Relaxed surfaces of La5Ru19P12 (P-62m)

Miller indices refer to the conventional cell with roughly a = 12.7 Å, c = 4.0 Å. A slab's termination, or an adsorbate's site, needn't be the most stable one. Unless it was free, the lattice is the bulk crystal's, which may come from another functional.

A (10-10) slab (5 La, 12 P and 19 Ru atoms), relaxed in RPBE with the first 22 atoms held:
36
Lattice="4.0573 0 0 0 12.753 0 0 0 25.3165" pbc="T T F"
Ru 2.029 7.27 6.789
P 2.029 4.878 7.122
La 2.029 1.208 7.252
Ru 0 3.731 7.34
P 0 11.502 7.27
Ru 0 9.107 7.431
Ru 2.029 10.961 8.339
P 2.029 8.67 8.622
La 0 6.379 8.882
Ru 2.029 3.904 9.298
Ru 0 12.727 9.307
P 0 2.401 9.368
Ru 0 9.913 10.121
P 2.029 11.905 10.448
Ru 2.029 1.554 10.63
Ru 2.029 7.931 10.818
P 2.029 5.528 11
Ru 0 3.537 11.328
Ru 0 6.312 12.061
P 0 8.777 12.089
Ru 2.029 10.3 12.186
La 0 0 12.565
P 2.029 2.311 12.843
Ru 2.029 4.573 13.08
Ru 0 2.893 14.079
P 0 5.23 14.189
Ru 0 9.88 14.156
La 2.029 7.521 14.272
P 2.029 11.327 14.491
Ru 2.029 0.993 14.85
Ru 0 11.992 15.742
P 0 1.501 15.902
Ru 0 6.366 16.199
Ru 2.029 9.859 16.242
La 2.029 4.216 16.289
P 0 8.798 16.295

A (10-10) slab with H added as an adsorbate (1 H, 10 La, 24 P and 38 Ru atoms), relaxed in RPBE with the first 44 atoms held:
73
Lattice="8.1146 0 0 0 12.753 0 0 0 25.3165" pbc="T T F"
Ru 2.029 7.27 6.789
Ru 6.086 7.27 6.789
P 2.029 4.878 7.122
P 6.086 4.878 7.122
La 2.029 1.208 7.252
La 6.086 1.208 7.252
Ru 0 3.731 7.34
Ru 4.057 3.731 7.34
P 0 11.502 7.27
P 4.057 11.502 7.27
Ru 0 9.107 7.431
Ru 4.057 9.107 7.431
Ru 2.029 10.961 8.339
Ru 6.086 10.961 8.339
P 2.029 8.67 8.622
P 6.086 8.67 8.622
La 0 6.379 8.882
La 4.057 6.379 8.882
Ru 2.029 3.904 9.298
Ru 6.086 3.904 9.298
Ru 0 12.727 9.307
Ru 4.057 12.727 9.307
P 0 2.401 9.368
P 4.057 2.401 9.368
Ru 0 9.913 10.121
Ru 4.057 9.913 10.121
P 2.029 11.905 10.448
P 6.086 11.905 10.448
Ru 2.029 1.554 10.63
Ru 6.086 1.554 10.63
Ru 2.029 7.931 10.818
Ru 6.086 7.931 10.818
P 2.029 5.528 11
P 6.086 5.528 11
Ru 0 3.537 11.328
Ru 4.057 3.537 11.328
Ru 0 6.312 12.061
Ru 4.057 6.312 12.061
P 0 8.777 12.089
P 4.057 8.777 12.089
Ru 2.029 10.3 12.186
Ru 6.086 10.3 12.186
La 0 0 12.565
La 4.057 0 12.565
P 2.022 2.32 12.841
P 6.089 2.32 12.841
Ru 2.026 4.582 13.088
Ru 6.088 4.582 13.088
Ru 4.056 2.88 14.052
Ru 8.114 2.904 14.074
Ru 0 9.943 14.125
P 4.057 5.219 14.209
P 0 5.251 14.243
Ru 4.057 9.89 14.158
La 2.037 7.513 14.271
La 6.077 7.513 14.271
P 2.026 11.333 14.503
P 6.088 11.333 14.503
Ru 2.028 0.998 14.845
Ru 6.085 0.998 14.845
Ru 4.057 11.996 15.747
Ru 8.114 12.017 15.748
P -0.001 1.522 15.894
P 4.057 1.509 15.894
Ru 4.057 6.39 16.19
P 0 8.677 16.158
Ru 1.99 9.845 16.233
Ru 6.124 9.845 16.233
La 2.033 4.137 16.311
La 6.08 4.137 16.311
Ru -0.001 6.331 16.336
P 4.057 8.846 16.301
H -0.001 4.952 17.456

A (10-10) slab with H added as an adsorbate (1 H, 10 La, 24 P and 38 Ru atoms), relaxed in RPBE with the first 48 atoms held:
73
Lattice="8.1146 0 0 0 12.753 0 0 0 25.3165" pbc="T T F"
La 2.029 4.208 6.524
La 6.086 4.208 6.524
P 0 8.781 6.523
P 4.057 8.781 6.523
Ru 0 6.351 6.624
Ru 4.057 6.351 6.624
Ru 2.029 9.84 6.575
Ru 6.086 9.84 6.575
P 0 1.486 6.89
P 4.057 1.486 6.89
Ru 0 11.974 7.06
Ru 4.057 11.974 7.06
Ru 2.029 0.969 7.936
Ru 6.086 0.969 7.936
P 2.029 11.313 8.322
P 6.086 11.313 8.322
La 2.029 7.506 8.55
La 6.086 7.506 8.55
P 0 5.211 8.633
P 4.057 5.211 8.633
Ru 0 2.869 8.73
Ru 4.057 2.869 8.73
Ru 0 9.873 8.658
Ru 4.057 9.873 8.658
Ru 2.029 4.549 9.735
Ru 6.086 4.549 9.735
P 2.029 2.257 9.928
P 6.086 2.257 9.928
La 0 0 10.251
La 4.057 0 10.251
Ru 2.029 10.3 10.63
Ru 6.086 10.3 10.63
P 0 8.777 10.727
P 4.057 8.777 10.727
Ru 0 6.312 10.756
Ru 4.057 6.312 10.756
Ru 0 3.537 11.488
Ru 4.057 3.537 11.488
P 2.029 5.528 11.816
P 6.086 5.528 11.816
Ru 2.029 7.931 11.998
Ru 6.086 7.931 11.998
Ru 2.029 1.554 12.186
Ru 6.086 1.554 12.186
P 2.029 11.905 12.368
P 6.086 11.905 12.368
Ru 0 9.913 12.696
Ru 4.057 9.913 12.696
P 0 2.396 13.446
P 4.057 2.399 13.449
Ru 2.028 3.904 13.511
Ru 6.087 3.904 13.511
Ru 0 12.728 13.505
Ru 4.057 12.727 13.509
La 0 6.364 13.923
La 4.057 6.373 13.911
P 2.033 8.656 14.225
P 6.082 8.656 14.225
Ru 2.029 10.958 14.477
Ru 6.085 10.958 14.477
Ru 0 9.136 15.4
Ru 4.057 9.107 15.385
Ru 0 3.717 15.479
Ru 4.057 3.732 15.48
P 0 11.516 15.543
P 4.057 11.503 15.541
La 2.03 1.206 15.561
La 6.085 1.206 15.561
P 2.026 4.858 15.68
P 6.088 4.858 15.68
Ru 2 7.214 16.059
Ru 6.114 7.214 16.059
H 0 7.582 16.358
